Relaxed crystal structures

Pb2EuSbO6 (R-3), relaxed in r2SCAN:
{"group": "R-3", "cell": {"a": 6.058, "c": 13.996}, "sites": [["Pb", "6c", 0, 0, 0.2677], ["Eu", "3a", 0, 0, 0], ["Sb", "3b", 0, 0, 0.5], ["O", "18f", 0.0419, 0.4486, 0.2528]]}

NaEu2SbO6 (R3), relaxed in r2SCAN:
{"group": "R3", "cell": {"a": 5.81, "c": 14.18}, "sites": [["Eu", "3a", 0, 0, 0.357], ["Eu", "3a", 0, 0, 0.6306], ["Sb", "3a", 0, 0, 0.1341], ["Na", "3a", 0, 0, 0.8735], ["O", "9b", 0.2412, -0.0473, 0.2233], ["O", "9b", 0.3082, 0.2652, 0.0596]]}

EuSbSiO6 (P312), relaxed in r2SCAN:
{"group": "P312", "cell": {"a": 4.986, "c": 5.004}, "sites": [["Eu", "1a", 0, 0, 0], ["Si", "1d", "1/3", "2/3", 0.5], ["Sb", "1f", "2/3", "1/3", 0.5], ["O", "6l", 0.358, 0.9737, 0.2926]]}

Sr2EuSbO6 (Fm-3m), relaxed in r2SCAN:
{"group": "Fm-3m", "cell": {"a": 8.396}, "sites": [["Sr", "8c", 0.25, 0.25, 0.25], ["Eu", "4a", 0, 0, 0], ["Sb", "4b", 0.5, 0.5, 0.5], ["O", "24e", 0.2655, 0, 0]]}
